Relaxed point defects in Be2Sn2AsP3 (C2)

Each is one defect in a periodic cell, named by the atoms that it adds and removes. Nearby atoms may have rearranged, and its site needn't be the most stable one. Unless it was free, the lattice is the bulk crystal's, which may come from another functional.

Si in place of one P atom (As16Be32P47SiSn32, charge -1), relaxed in r2SCAN:
128
Lattice="4.8292 10.9186 -9.7912 -4.8292 10.9186 9.7912 14.6545 0 -4.9058" pbc="T T T"
P 18.256 9.865 -12.264
Be 16.428 10.927 -11.688
P 14.734 9.586 -11.271
Sn 12.811 10.986 -10.427
As 10.954 9.288 -9.796
Sn 15.225 8.259 -9.179
Sn 9.096 10.993 -9.162
Sn 15.244 13.708 -9.189
P 13.291 6.863 -8.341
P 7.165 9.589 -8.34
P 13.304 12.327 -8.345
Be 5.432 10.881 -7.95
Be 11.585 8.198 -7.897
Be 11.612 13.655 -7.906
P 15.857 4.409 -7.353
P 9.732 7.153 -7.353
P 15.858 9.877 -7.359
P 9.78 12.613 -7.365
P 15.857 15.332 -7.366
Be 14.013 5.459 -6.797
Be 7.894 8.204 -6.779
Be 14.015 10.921 -6.801
Be 7.965 13.683 -6.818
Be 14.02 16.382 -6.803
Si 6.264 12.312 -6.492
P 12.32 4.124 -6.367
P 6.194 6.866 -6.365
P 12.315 9.595 -6.369
P 12.326 15.055 -6.373
Sn 10.397 5.534 -5.538
Sn 4.274 8.279 -5.521
Sn 10.368 10.981 -5.536
Sn 4.347 13.678 -5.55
Sn 10.386 16.444 -5.531
As 14.651 1.087 -4.937
As 8.548 3.827 -4.903
As 2.432 6.559 -4.898
As 8.526 9.288 -4.875
As 2.441 12.026 -4.901
As 8.553 14.741 -4.902
Sn 12.824 2.806 -4.269
Sn 6.694 5.535 -4.28
Sn 12.814 8.253 -4.289
Sn 6.658 11.036 -4.338
Sn 12.805 13.717 -4.285
Sn 6.684 16.426 -4.277
Sn 12.807 19.173 -4.284
P 10.882 1.411 -3.444
P 4.759 4.137 -3.443
P 10.876 6.867 -3.447
P 4.773 9.597 -3.43
P 10.876 12.317 -3.45
P 4.741 15.05 -3.448
P 10.878 17.78 -3.448
Be 9.172 2.737 -3.002
Be 3.047 5.465 -2.999
Be 9.175 8.197 -3.011
Be 3.055 10.92 -3.01
Be 9.167 13.649 -2.999
Be 3.057 16.376 -2.998
Be 9.17 19.107 -3.003
P 7.321 1.688 -2.454
P 7.323 7.15 -2.458
P 13.442 9.873 -2.465
P 7.322 12.595 -2.463
P 13.444 15.337 -2.466
P 7.323 18.056 -2.463
P 13.426 4.419 -2.439
Be 5.478 2.736 -1.895
Be 11.598 5.467 -1.912
Be 5.478 8.197 -1.904
Be 11.598 10.92 -1.904
Be 5.485 13.656 -1.909
Be 11.601 16.384 -1.902
Be 5.484 19.106 -1.898
P 3.783 1.401 -1.467
P 9.908 4.132 -1.477
P 3.79 6.865 -1.482
P 9.902 9.59 -1.477
P 3.788 12.319 -1.479
P 9.908 15.051 -1.477
P 3.79 17.771 -1.482
Sn 7.974 10.998 -0.65
Sn 1.853 2.796 -0.617
Sn 7.978 5.528 -0.646
Sn 1.855 8.255 -0.639
Sn 1.864 13.719 -0.64
Sn 7.973 16.443 -0.638
Sn 1.872 19.173 -0.633
As 6.13 3.832 -0.004
As 0.015 6.546 0.004
As 6.137 9.284 -0.009
As 0.013 12.016 -0.002
As 6.128 14.737 -0.004
As 0.014 17.474 -0.007
Sn 4.267 5.538 0.607
Sn 10.402 8.26 0.608
Sn 4.278 10.989 0.608
Sn 10.389 13.718 0.612
Sn 4.282 16.452 0.615
P 8.467 6.865 1.443
P 8.461 12.319 1.446
P 2.355 4.142 1.459
P 2.346 9.591 1.452
P 2.345 15.057 1.452
Be 0.626 5.453 1.909
Be 6.757 8.194 1.888
Be 0.638 10.922 1.895
Be 6.758 13.653 1.894
Be 0.638 16.39 1.895
P 4.912 7.144 2.436
P 11.027 9.87 2.434
P 4.907 12.6 2.436
Be 3.066 8.186 2.996
Be 9.179 10.921 2.977
Be 3.066 13.653 2.995
P 1.372 6.853 3.429
P 7.489 9.584 3.415
P 1.372 12.317 3.425
Sn -0.561 8.251 4.259
Sn 5.569 10.991 4.262
Sn -0.561 13.718 4.26
As -2.405 6.549 4.896
As 3.719 9.282 4.888
As -2.405 12.012 4.899
Sn 1.864 10.987 5.516
P -0.071 9.59 6.349
Be -1.778 10.922 6.798

Si in place of one P atom (As16Be32P47SiSn32, charge +1), relaxed in r2SCAN:
128
Lattice="4.8292 10.9186 -9.7912 -4.8292 10.9186 9.7912 14.6545 0 -4.9058" pbc="T T T"
Be 16.439 10.94 -11.694
P 14.743 9.589 -11.274
Sn 12.809 10.984 -10.44
As 10.969 9.276 -9.806
Sn 15.22 8.257 -9.185
Sn 9.117 10.983 -9.197
Sn 15.232 13.72 -9.179
P 13.3 12.32 -8.352
P 13.287 6.861 -8.348
P 7.188 9.585 -8.335
Be 5.462 10.833 -8.044
Be 11.583 8.192 -7.906
Be 11.629 13.655 -7.929
P 15.847 4.421 -7.376
P 15.844 9.869 -7.36
P 9.783 12.596 -7.378
P 9.733 7.148 -7.35
P 3.629 9.89 -7.325
P 15.84 15.335 -7.346
Be 8.015 13.713 -6.925
Be 14.008 5.461 -6.806
Be 7.9 8.188 -6.773
Be 14.009 10.92 -6.804
Be 14.008 16.384 -6.801
P 12.316 4.13 -6.372
P 6.2 6.859 -6.36
P 12.313 9.59 -6.378
Si 6.26 12.359 -6.413
P 12.305 15.044 -6.359
Sn 10.388 5.529 -5.534
Sn 4.28 8.259 -5.511
Sn 10.375 10.972 -5.532
Sn 4.292 13.715 -5.538
Sn 10.367 16.43 -5.549
As 8.548 3.825 -4.897
As 2.422 6.556 -4.907
As 8.538 9.276 -4.869
As 2.426 12.026 -4.886
As 8.499 14.701 -4.906
Sn 12.803 2.822 -4.268
Sn 6.694 5.528 -4.274
Sn 12.802 8.258 -4.29
Sn 6.661 10.99 -4.298
Sn 12.802 13.706 -4.278
Sn 6.655 16.431 -4.285
Sn 12.807 19.169 -4.282
P 10.878 1.412 -3.443
P 4.756 4.137 -3.443
P 10.87 6.868 -3.446
P 4.751 9.58 -3.411
P 10.865 12.314 -3.449
P 4.723 15.055 -3.42
P 10.86 17.77 -3.444
Be 9.17 2.739 -3.003
Be 3.049 5.466 -3.017
Be 9.172 8.188 -3.006
Be 3.046 10.918 -3.005
Be 9.147 13.617 -3.013
Be 3.038 16.38 -2.995
Be 9.167 19.106 -3.014
P 7.319 1.687 -2.46
P 13.429 9.87 -2.462
P 13.432 15.328 -2.463
P 7.317 18.049 -2.468
P 13.411 4.438 -2.444
P 7.314 7.146 -2.449
P 7.304 12.583 -2.435
Be 5.486 2.739 -1.906
Be 11.589 5.476 -1.912
Be 5.478 8.192 -1.894
Be 11.593 10.918 -1.906
Be 5.47 13.644 -1.9
Be 11.593 16.372 -1.915
Be 5.482 19.104 -1.912
P 3.788 1.404 -1.479
P 9.903 4.134 -1.47
P 3.779 6.868 -1.487
P 9.899 9.589 -1.468
P 3.775 12.314 -1.464
P 9.89 15.043 -1.492
P 3.792 17.771 -1.47
Sn 1.867 2.811 -0.661
Sn 7.978 5.53 -0.641
Sn 1.848 8.256 -0.635
Sn 7.966 10.977 -0.636
Sn 1.843 13.71 -0.63
Sn 7.968 16.441 -0.643
Sn 1.867 19.163 -0.647
As 0.01 1.123 -0.014
As 6.132 3.831 -0.003
As 0.004 6.553 -0.005
As 6.126 9.278 0.014
As 0.002 12.004 0.002
As 6.13 14.738 0.002
As 0.013 17.474 0.015
Sn 4.28 5.549 0.587
Sn 10.39 8.258 0.612
Sn 4.266 10.983 0.623
Sn 10.391 13.713 0.597
Sn 4.275 16.445 0.624
P 2.343 4.16 1.426
P 8.456 6.865 1.46
P 2.331 9.588 1.458
P 8.458 12.325 1.451
P 2.336 15.052 1.457
Be 0.612 5.469 1.894
Be 6.756 8.188 1.895
Be 0.627 10.919 1.898
Be 6.749 13.646 1.895
Be 0.632 16.378 1.906
P 4.89 7.14 2.444
P 11.023 9.878 2.443
P 4.897 12.602 2.443
Be 3.053 8.189 2.999
Be 9.182 10.92 2.963
Be 3.06 13.651 2.999
P 1.361 6.855 3.423
P 7.49 9.599 3.441
P 1.367 12.317 3.425
Sn -0.565 8.255 4.259
Sn 5.549 10.991 4.264
Sn -0.563 13.714 4.261
As -2.408 6.555 4.905
As 3.714 9.28 4.891
As -2.405 12.011 4.893
Sn 1.86 10.987 5.511
P -0.075 9.592 6.348
Be -1.78 10.921 6.781

Si in place of one P atom (As16Be32P47SiSn32, atomic moments summing to 0.5 μB), loosely relaxed in r2SCAN:
128
Lattice="4.8292 10.9186 -9.7912 -4.8292 10.9186 9.7912 14.6545 0 -4.9058" pbc="T T T"
Be 16.436 10.936 -11.692
P 14.744 9.589 -11.271
Sn 12.815 10.989 -10.437
As 10.969 9.28 -9.805
Sn 15.225 8.261 -9.178
Sn 9.111 10.982 -9.188
Sn 15.237 13.715 -9.183
P 13.292 6.864 -8.346
P 7.184 9.579 -8.344
P 13.304 12.322 -8.35
Be 5.465 10.858 -8.021
Be 11.586 8.196 -7.9
Be 11.615 13.651 -7.915
P 15.853 4.418 -7.372
P 9.735 7.149 -7.354
P 15.852 9.877 -7.359
P 9.777 12.594 -7.374
P 15.846 15.335 -7.357
P 3.624 9.881 -7.339
Be 8.009 13.721 -6.883
Be 14.012 5.463 -6.802
Be 7.898 8.193 -6.777
Be 14.011 10.923 -6.801
Be 14.01 16.384 -6.798
P 12.318 4.131 -6.369
P 6.198 6.859 -6.366
P 12.315 9.592 -6.373
Si 6.235 12.329 -6.439
P 12.315 15.045 -6.369
Sn 10.388 5.533 -5.535
Sn 4.285 8.268 -5.513
Sn 10.373 10.974 -5.531
Sn 4.299 13.718 -5.532
Sn 10.384 16.441 -5.539
As 14.653 1.108 -4.938
As 8.546 3.824 -4.902
As 2.427 6.56 -4.907
As 8.533 9.279 -4.876
As 2.43 12.023 -4.892
As 8.519 14.725 -4.906
Sn 12.811 2.815 -4.269
Sn 6.695 5.532 -4.279
Sn 12.806 8.257 -4.287
Sn 6.663 11.002 -4.302
Sn 12.811 13.712 -4.282
Sn 6.662 16.439 -4.278
Sn 12.808 19.177 -4.285
P 10.874 12.319 -3.45
P 10.878 1.41 -3.446
P 4.757 4.137 -3.447
P 10.874 6.865 -3.446
P 4.759 9.589 -3.417
P 4.732 15.058 -3.429
P 10.872 17.778 -3.444
Be 9.171 2.738 -3.002
Be 3.049 5.468 -3.01
Be 9.174 8.191 -3.007
Be 3.051 10.923 -3.001
Be 9.157 13.635 -3.006
Be 3.043 16.383 -2.995
Be 9.172 19.113 -3.006
P 7.321 1.687 -2.46
P 7.32 7.148 -2.458
P 13.439 9.873 -2.464
P 13.44 15.333 -2.465
P 7.325 18.058 -2.466
P 13.422 4.432 -2.447
P 7.313 12.59 -2.449
Be 5.482 2.738 -1.904
Be 11.591 5.47 -1.91
Be 5.479 8.192 -1.895
Be 11.597 10.92 -1.907
Be 5.477 13.652 -1.901
Be 11.597 16.377 -1.907
Be 5.484 19.107 -1.907
P 3.788 1.401 -1.479
P 9.902 4.133 -1.474
P 3.782 6.866 -1.485
P 9.903 9.587 -1.477
P 3.781 12.32 -1.468
P 9.897 15.046 -1.487
P 3.792 17.773 -1.479
Sn 1.86 2.804 -0.648
Sn 7.974 5.531 -0.644
Sn 1.852 8.259 -0.639
Sn 7.973 10.984 -0.639
Sn 1.852 13.719 -0.635
Sn 7.969 16.444 -0.641
Sn 1.867 19.166 -0.645
As 6.13 3.825 -0.005
As 0.008 6.554 -0.002
As 6.128 9.28 0.002
As 0.01 12.012 -0.002
As 6.128 14.741 -0.002
As 0.011 17.475 0.004
Sn 4.278 5.541 0.596
Sn 10.393 8.257 0.608
Sn 4.273 10.986 0.616
Sn 10.39 13.713 0.602
Sn 4.277 16.449 0.618
P 2.344 4.15 1.437
P 8.458 12.324 1.446
P 8.46 6.862 1.45
P 2.339 9.592 1.452
P 2.344 15.053 1.453
Be 0.62 5.465 1.9
Be 6.755 8.19 1.894
Be 0.633 10.923 1.897
Be 6.755 13.654 1.896
Be 0.637 16.381 1.899
P 4.9 7.142 2.438
P 11.026 9.872 2.433
P 4.905 12.603 2.436
Be 3.06 8.193 2.996
Be 9.18 10.92 2.968
Be 3.065 13.652 2.996
P 1.366 6.859 3.424
P 7.488 9.592 3.423
P 1.37 12.318 3.423
Sn -0.568 8.253 4.259
Sn 5.558 10.992 4.259
Sn -0.559 13.715 4.258
As -2.41 6.551 4.897
As 3.715 9.283 4.889
As -2.405 12.011 4.893
Sn 1.862 10.989 5.512
P -0.072 9.591 6.345
Be -1.779 10.92 6.788

Nb in place of one Sn atom (As6Be12NbP18Sn11, charge +1), loosely relaxed in r2SCAN:
48
Lattice="-3.7053 8.189 -4.8905 3.7053 8.189 4.8905 4.8292 0 -9.7912" pbc="T T T"
Be 1.75 8.163 -12.817
P 2.497 4.136 -11.242
P 2.44 9.61 -11.233
As 4.82 6.543 -9.794
Sn 2.977 2.771 -9.165
Sn 2.987 13.71 -9.203
Sn 2.978 8.26 -9.143
P 1.056 6.844 -8.328
Be 5.483 5.468 -7.89
Be -0.632 8.165 -7.869
Be 5.499 10.923 -7.895
P 3.607 15.306 -7.352
P 3.626 4.357 -7.274
P 3.643 9.88 -7.344
Be 1.753 5.467 -6.769
Be 1.787 10.891 -6.793
P 0.067 4.141 -6.372
P 6.193 6.872 -6.378
P 0.074 9.584 -6.362
Nb 4.302 2.792 -5.526
Sn 4.265 8.26 -5.525
Sn 4.264 13.704 -5.525
As 2.5 1.159 -4.939
As 2.405 6.567 -4.894
As 2.411 12.005 -4.909
Sn 0.578 2.838 -4.281
Sn 0.559 8.27 -4.266
Sn 0.575 13.721 -4.285
P 4.73 4.086 -3.501
P -1.357 6.865 -3.422
P 4.742 9.59 -3.436
Be 3.029 5.486 -3.002
Be 3.039 10.923 -3
P 1.211 15.34 -2.47
P 1.21 4.428 -2.435
P 1.194 9.866 -2.433
Be -0.644 5.464 -1.892
Be 5.477 8.178 -1.942
Be -0.629 10.953 -1.902
P 3.783 6.866 -1.474
Sn 1.855 2.799 -0.628
Sn 1.852 8.254 -0.622
Sn 1.852 13.745 -0.63
As 0.008 1.082 -0.01
As 0.017 12.014 0
P 2.352 4.142 1.45
P 2.379 9.583 1.451
Be 3.081 8.192 2.982

Nb in place of one Sn atom (As6Be12NbP18Sn11, charge -1, atomic moments summing to 1.6 μB), loosely relaxed in r2SCAN:
48
Lattice="-3.7053 8.189 -4.8905 3.7053 8.189 4.8905 4.8292 0 -9.7912" pbc="T T T"
Be 1.781 8.182 -12.8
P 2.484 4.129 -11.26
P 2.482 9.604 -11.278
As 4.832 6.547 -9.786
As 4.821 12.011 -9.798
Sn 2.974 8.274 -9.201
Sn 2.946 13.702 -9.152
Sn 2.991 2.827 -9.141
P 1.051 6.864 -8.323
Be 5.467 5.466 -7.89
Be -0.666 8.174 -7.894
Be 5.466 10.92 -7.902
P 3.617 9.877 -7.351
P 3.63 15.337 -7.353
P 3.629 4.401 -7.294
Be 1.777 5.467 -6.804
Be 1.773 10.929 -6.795
P 0.082 4.136 -6.36
P 6.199 6.861 -6.366
P 0.071 9.586 -6.367
Nb 4.299 2.797 -5.526
Sn 4.27 8.262 -5.533
Sn 4.274 13.729 -5.528
As 2.471 1.093 -4.919
As 2.412 6.556 -4.901
As 2.427 12.014 -4.896
Sn 0.607 2.774 -4.288
Sn 0.566 8.267 -4.273
Sn 0.565 13.723 -4.284
P 4.725 4.103 -3.448
P -1.351 6.853 -3.435
P 4.766 9.587 -3.441
Be 3.045 5.466 -2.991
Be 3.069 10.919 -2.999
P 1.2 4.416 -2.453
P 1.225 9.876 -2.446
P 1.201 15.324 -2.447
Be -0.641 5.455 -1.892
Be 5.485 8.187 -1.903
Be -0.624 10.913 -1.904
P 3.772 6.871 -1.478
Sn 1.849 2.8 -0.632
Sn 1.848 8.263 -0.619
Sn 1.848 13.708 -0.626
As -0.004 1.091 -0.006
P 2.353 4.13 1.458
P 2.348 9.596 1.459
Be 3.065 8.192 2.989

Nb in place of one Sn atom (As6Be12NbP18Sn11, charge -3), loosely relaxed in r2SCAN:
48
Lattice="-3.7053 8.189 -4.8905 3.7053 8.189 4.8905 4.8292 0 -9.7912" pbc="T T T"
Be 1.82 8.223 -12.788
P 2.485 4.148 -11.323
P 2.47 9.699 -11.304
As 4.843 6.507 -9.764
As 4.805 12.022 -9.808
Sn 2.972 8.3 -9.235
Sn 3.009 2.882 -9.128
Sn 2.923 13.743 -9.113
P 1.064 6.864 -8.304
Be 5.474 5.457 -7.853
Be -0.658 8.171 -7.907
Be 5.442 10.931 -7.923
P 3.603 9.914 -7.354
P 3.688 15.401 -7.321
P 3.657 4.405 -7.167
Be 1.797 5.484 -6.797
Be 1.766 10.935 -6.778
P 0.101 4.154 -6.383
P 6.222 6.882 -6.382
P 0.08 9.583 -6.375
Sn 4.287 8.285 -5.554
Nb 4.31 2.795 -5.497
Sn 4.295 13.743 -5.536
As 2.514 1.088 -4.946
As 2.436 6.561 -4.902
As 2.437 12.017 -4.892
Sn 0.6 2.75 -4.305
Sn 0.586 8.273 -4.266
Sn 0.575 13.737 -4.287
P 4.707 4.043 -3.447
P -1.335 6.879 -3.411
P 4.77 9.584 -3.433
P -1.337 12.318 -3.427
Be 3.062 5.451 -2.992
Be 3.088 10.918 -2.99
P 1.207 4.425 -2.465
P 1.232 9.892 -2.437
P 1.215 15.35 -2.445
Be -0.628 5.464 -1.895
Be 5.51 8.195 -1.913
Be -0.608 10.94 -1.912
P 3.797 6.876 -1.508
Sn 1.853 2.803 -0.641
Sn 1.85 8.25 -0.609
Sn 1.853 13.712 -0.617
As 0.009 1.087 -0.013
P 2.307 9.595 1.487
Be 3.07 8.205 2.985

Nb in place of one Sn atom (As6Be12NbP18Sn11, charge -2, atomic moments summing to 1.1 μB), loosely relaxed in r2SCAN:
48
Lattice="-3.7053 8.189 -4.8905 3.7053 8.189 4.8905 4.8292 0 -9.7912" pbc="T T T"
Be 1.788 8.196 -12.79
P 2.489 4.142 -11.294
P 2.495 9.624 -11.294
As 4.811 12.01 -9.8
Sn 2.972 8.28 -9.204
Sn 2.981 2.835 -9.144
Sn 2.941 13.718 -9.137
P 1.054 6.854 -8.311
Be 5.466 5.454 -7.877
Be -0.668 8.162 -7.9
Be 5.458 10.925 -7.91
P 3.613 9.899 -7.358
P 3.637 4.386 -7.262
P 3.639 15.371 -7.333
Be 1.786 5.465 -6.801
Be 1.77 10.931 -6.8
P 0.088 4.138 -6.379
P 6.199 6.86 -6.374
P 0.073 9.583 -6.386
Nb 4.304 2.774 -5.516
Sn 4.268 8.271 -5.544
Sn 4.273 13.729 -5.533
As 2.46 1.081 -4.926
As 2.414 6.555 -4.903
As 2.425 12.006 -4.901
Sn 0.589 2.77 -4.291
Sn 0.565 8.268 -4.276
Sn 0.569 13.72 -4.28
P 4.726 4.092 -3.453
P -1.35 6.862 -3.415
P 4.76 9.577 -3.427
Be 3.049 5.46 -2.996
Be 3.071 10.914 -3
P 1.204 4.42 -2.458
P 1.225 9.882 -2.449
P 1.2 15.331 -2.442
Be -0.632 5.459 -1.896
Be 5.48 8.184 -1.902
Be -0.615 10.923 -1.907
P 3.772 6.869 -1.488
Sn 1.851 2.801 -0.636
Sn 1.844 8.261 -0.623
Sn 1.852 13.705 -0.621
As -0.003 1.084 -0.006
As 0.008 6.529 0.009
P 2.356 4.126 1.471
P 2.329 9.587 1.479
Be 3.061 8.188 2.995

Nb in place of one Sn atom (As6Be12NbP18Sn11, atomic moments summing to 0.8 μB), loosely relaxed in r2SCAN:
48
Lattice="-3.7053 8.189 -4.8905 3.7053 8.189 4.8905 4.8292 0 -9.7912" pbc="T T T"
Be 1.765 8.187 -12.801
P 2.488 4.132 -11.258
P 2.475 9.626 -11.235
As 4.824 6.533 -9.777
Sn 2.985 2.797 -9.165
Sn 2.981 8.262 -9.167
Sn 2.973 13.712 -9.172
P 1.051 6.856 -8.331
Be 5.472 5.451 -7.874
Be -0.645 8.18 -7.896
Be 5.478 10.924 -7.905
P 3.625 15.328 -7.35
P 3.602 4.357 -7.281
P 3.629 9.878 -7.347
Be 1.758 5.469 -6.789
Be 1.783 10.907 -6.789
P 0.07 4.142 -6.363
P 6.196 6.861 -6.37
P 0.072 9.585 -6.367
Nb 4.3 2.793 -5.522
Sn 4.266 8.259 -5.535
Sn 4.263 13.713 -5.528
As 2.458 1.146 -4.953
As 2.409 6.558 -4.9
As 2.423 12.004 -4.899
Sn 0.57 2.811 -4.28
Sn 0.568 8.273 -4.268
Sn 0.579 13.716 -4.286
P 4.754 4.086 -3.475
P -1.352 6.87 -3.423
P 4.756 9.584 -3.445
Be 3.04 5.464 -3.006
Be 3.056 10.919 -2.997
P 1.209 15.34 -2.467
P 1.206 4.42 -2.444
P 1.215 9.867 -2.435
Be -0.641 5.46 -1.89
Be 5.476 8.179 -1.929
Be -0.613 10.938 -1.9
P 3.776 6.86 -1.48
Sn 1.853 2.801 -0.629
Sn 1.848 8.25 -0.618
Sn 1.852 13.737 -0.626
As 0.005 1.086 -0.009
As 0.01 12.026 -0.007
P 2.356 4.134 1.456
P 2.353 9.586 1.456
Be 3.072 8.19 2.983

Nb in place of one Sn atom (As6Be12NbP18Sn11, charge +1), relaxed in HSE06:
48
Lattice="-3.7053 8.189 -4.8905 3.7053 8.189 4.8905 4.8292 0 -9.7912" pbc="T T T"
Be 1.744 8.167 -12.817
P 2.499 4.133 -11.239
P 2.422 9.623 -11.23
As 4.816 6.545 -9.787
Sn 2.978 2.766 -9.158
Sn 2.98 13.704 -9.203
Sn 2.97 8.264 -9.139
P 1.056 6.839 -8.328
Be 5.482 5.465 -7.885
Be -0.627 8.169 -7.874
Be 5.502 10.924 -7.898
P 3.607 15.304 -7.353
P 3.63 4.345 -7.26
P 3.646 9.882 -7.343
Be 1.757 5.464 -6.766
Be 1.787 10.89 -6.796
P 0.068 4.139 -6.371
P 6.194 6.872 -6.376
P 0.075 9.584 -6.363
Nb 4.303 2.794 -5.532
Sn 4.265 8.258 -5.526
Sn 4.266 13.702 -5.525
As 2.522 1.171 -4.945
As 2.404 6.568 -4.893
As 2.412 12.004 -4.911
Sn 0.585 2.844 -4.279
Sn 0.557 8.271 -4.265
Sn 0.576 13.718 -4.285
P 4.719 4.069 -3.518
P -1.361 6.869 -3.423
P 4.74 9.589 -3.438
Be 3.03 5.484 -3.005
Be 3.035 10.922 -3.002
P 1.215 15.342 -2.475
P 1.212 4.43 -2.43
P 1.19 9.866 -2.43
Be -0.644 5.466 -1.889
Be 5.479 8.181 -1.941
Be -0.632 10.955 -1.899
P 3.784 6.867 -1.474
Sn 1.859 2.798 -0.627
Sn 1.851 8.25 -0.624
Sn 1.853 13.746 -0.633
As 0.011 1.084 -0.011
As 0.016 12.018 -0.001
P 2.351 4.143 1.449
P 2.382 9.582 1.446
Be 3.083 8.192 2.982

Nb in place of one Sn atom (As6Be12NbP18Sn11, atomic moments summing to 0.8 μB), relaxed in HSE06:
48
Lattice="-3.7053 8.189 -4.8905 3.7053 8.189 4.8905 4.8292 0 -9.7912" pbc="T T T"
Be 1.76 8.192 -12.796
P 2.49 4.13 -11.255
P 2.458 9.636 -11.231
As 4.821 6.534 -9.769
Sn 2.983 2.793 -9.161
Sn 2.972 8.265 -9.166
Sn 2.967 13.708 -9.172
P 1.049 6.854 -8.33
Be 5.469 5.444 -7.868
Be -0.642 8.19 -7.905
Be 5.479 10.924 -7.907
P 3.604 4.347 -7.271
P 3.63 9.878 -7.347
P 3.624 15.326 -7.348
Be 1.762 5.464 -6.789
Be 1.783 10.913 -6.793
P 0.069 4.14 -6.36
P 6.195 6.86 -6.366
P 0.074 9.587 -6.367
Nb 4.303 2.799 -5.527
Sn 4.267 8.258 -5.534
Sn 4.267 13.712 -5.527
As 2.485 1.163 -4.959
As 2.411 6.558 -4.902
As 2.423 12.005 -4.9
Sn 0.579 2.812 -4.277
Sn 0.567 8.269 -4.27
Sn 0.575 13.716 -4.286
P 4.746 4.072 -3.488
P -1.356 6.872 -3.423
P 4.754 9.586 -3.445
Be 3.043 5.459 -3.011
Be 3.053 10.92 -2.997
P 1.213 15.344 -2.472
P 1.207 4.421 -2.441
P 1.212 9.866 -2.435
Be -0.64 5.464 -1.887
Be 5.481 8.187 -1.921
Be -0.621 10.932 -1.895
P 3.78 6.858 -1.485
Sn 1.856 2.798 -0.628
Sn 1.847 8.242 -0.623
Sn 1.853 13.741 -0.63
As 0.005 1.088 -0.009
As 0.008 12.027 -0.008
P 2.354 4.131 1.456
P 2.355 9.584 1.45
Be 3.073 8.19 2.984

Nb in place of one Sn atom (As6Be12NbP18Sn11, charge -1, atomic moments summing to 1.6 μB), relaxed in HSE06:
48
Lattice="-3.7053 8.189 -4.8905 3.7053 8.189 4.8905 4.8292 0 -9.7912" pbc="T T T"
Be 1.78 8.186 -12.795
P 2.485 4.129 -11.257
P 2.467 9.608 -11.274
As 4.833 6.549 -9.78
As 4.813 12.011 -9.795
Sn 2.969 8.276 -9.201
Sn 2.993 2.826 -9.138
Sn 2.937 13.701 -9.149
P 1.051 6.866 -8.324
Be 5.461 5.461 -7.888
Be -0.667 8.182 -7.907
Be 5.466 10.92 -7.902
P 3.614 9.877 -7.353
P 3.631 15.336 -7.35
P 3.631 4.395 -7.289
Be 1.785 5.464 -6.808
Be 1.77 10.935 -6.8
P 0.085 4.131 -6.359
P 6.196 6.859 -6.362
P 0.069 9.587 -6.368
Nb 4.305 2.803 -5.531
Sn 4.271 8.265 -5.533
Sn 4.273 13.728 -5.525
As 2.494 1.111 -4.924
As 2.417 6.557 -4.902
As 2.426 12.014 -4.897
Sn 0.609 2.775 -4.285
Sn 0.567 8.264 -4.276
Sn 0.565 13.721 -4.283
P 4.717 4.095 -3.461
P -1.354 6.853 -3.438
P 4.767 9.589 -3.44
Be 3.05 5.46 -2.995
Be 3.066 10.92 -3.002
P 1.202 4.414 -2.451
P 1.223 9.875 -2.448
P 1.205 15.324 -2.448
Be -0.638 5.458 -1.891
Be 5.488 8.194 -1.89
Be -0.632 10.904 -1.9
P 3.774 6.867 -1.481
Sn 1.851 2.8 -0.631
Sn 1.85 8.259 -0.623
Sn 1.849 13.703 -0.628
As -0.002 1.094 -0.005
P 2.35 4.128 1.459
P 2.348 9.595 1.457
Be 3.066 8.19 2.992

Nb in place of one Sn atom (As6Be12NbP18Sn11, charge -3), relaxed in HSE06:
48
Lattice="-3.7053 8.189 -4.8905 3.7053 8.189 4.8905 4.8292 0 -9.7912" pbc="T T T"
Be 1.819 8.226 -12.782
P 2.487 4.148 -11.312
P 2.469 9.697 -11.303
As 4.838 6.521 -9.759
As 4.795 12.019 -9.802
Sn 2.959 8.305 -9.238
Sn 3.005 2.877 -9.127
Sn 2.919 13.743 -9.106
P 1.066 6.865 -8.304
Be 5.465 5.452 -7.854
Be -0.66 8.175 -7.918
Be 5.439 10.931 -7.915
P 3.597 9.91 -7.361
P 3.685 15.408 -7.316
P 3.66 4.383 -7.18
Be 1.812 5.478 -6.805
Be 1.763 10.944 -6.789
P 0.109 4.151 -6.385
P 6.217 6.872 -6.374
P 0.076 9.587 -6.379
Sn 4.288 8.285 -5.555
Nb 4.324 2.796 -5.498
Sn 4.294 13.749 -5.533
As 2.537 1.105 -4.949
As 2.444 6.557 -4.906
As 2.436 12.023 -4.897
Sn 0.606 2.746 -4.307
Sn 0.588 8.267 -4.272
Sn 0.57 13.738 -4.282
P 4.71 4.048 -3.467
P -1.338 6.877 -3.415
P 4.772 9.588 -3.433
P -1.34 12.317 -3.423
Be 3.066 5.447 -2.995
Be 3.086 10.922 -2.996
P 1.208 4.42 -2.465
P 1.234 9.889 -2.44
P 1.217 15.347 -2.442
Be -0.624 5.467 -1.892
Be 5.508 8.203 -1.899
Be -0.609 10.934 -1.908
P 3.79 6.876 -1.504
Sn 1.852 2.805 -0.64
Sn 1.848 8.252 -0.609
Sn 1.856 13.702 -0.618
As 0.004 1.094 -0.007
P 2.309 9.595 1.492
Be 3.067 8.199 2.994
